Relaxed surfaces of As3Al3Be2I4 (C2221)

Miller indices refer to the conventional cell with roughly a = 5.6 Å, b = 41.2 Å, c = 5.6 Å. A slab's termination, or an adsorbate's site, needn't be the most stable one. Unless it was free, the lattice is the bulk crystal's, which may come from another functional.

A (010) slab (6 Al, 6 As, 4 Be and 8 I atoms), relaxed in r2SCAN+rVV10 with the first 10 atoms held:
24
Lattice="5.5966 0 0 0 5.5968 0 0 0 31.8832" pbc="T T F"
As 1.413 0 12.892
As 4.184 2.798 12.892
Al 0 1.399 14.314
Al 2.798 4.198 14.332
As 1.318 2.873 15.768
As 4.278 5.522 15.768
Al 2.798 1.399 16.977
Be 0 4.198 17.002
I 4.245 2.848 18.644
I 1.352 5.547 18.644
I 1.352 0.049 7.14
I 4.245 2.749 7.14
Be 0 1.399 8.782
Al 2.798 4.198 8.807
As 4.278 0.075 10.016
As 1.318 2.724 10.016
Al 2.798 1.399 11.452
Al 0 4.198 11.47
I 4.196 0.001 21.858
I 1.401 2.797 21.858
Be 2.798 1.399 23.303
Be 0 4.198 23.298
I 4.199 2.8 24.743
I 1.398 5.595 24.743

A (010) slab (12 Al, 12 As, 8 Be and 16 I atoms), relaxed in r2SCAN+rVV10 with the first 26 atoms held:
48
Lattice="5.5966 0 0 0 5.5968 0 0 0 52.7001" pbc="T T F"
As 1.318 2.873 15.768
As 4.278 5.522 15.768
Al 2.798 1.399 16.977
Be 0 4.198 17.002
I 4.245 2.848 18.644
I 1.352 5.547 18.644
I 4.196 0.001 21.858
I 1.401 2.797 21.858
Be 2.798 1.399 23.303
Be 0 4.198 23.298
I 4.199 2.8 24.743
I 1.398 5.595 24.743
I 4.15 0.049 27.957
I 1.447 2.749 27.957
Be 2.798 1.399 29.599
Al 0 4.198 29.624
As 1.48 0.075 30.833
As 4.117 2.724 30.833
Al 0 1.399 32.269
Al 2.798 4.198 32.287
As 4.211 0 33.709
As 1.386 2.798 33.709
Al 2.798 1.399 35.131
Al 0 4.198 35.149
As 4.117 2.873 36.585
As 1.48 5.522 36.585
I 1.352 0.049 7.14
I 4.245 2.749 7.14
Be 0 1.399 8.782
Al 2.798 4.198 8.807
As 4.278 0.075 10.016
As 1.318 2.724 10.016
Al 2.798 1.399 11.452
Al 0 4.198 11.47
As 1.413 0 12.892
As 4.184 2.798 12.892
Al 0 1.399 14.314
Al 2.798 4.198 14.332
Al 0 1.399 37.794
Be 2.798 4.198 37.819
I 1.447 2.848 39.461
I 4.15 5.547 39.461
I 1.398 0.001 42.675
I 4.199 2.797 42.675
Be 0 1.399 44.12
Be 2.798 4.198 44.115
I 1.401 2.8 45.56
I 4.196 5.595 45.56
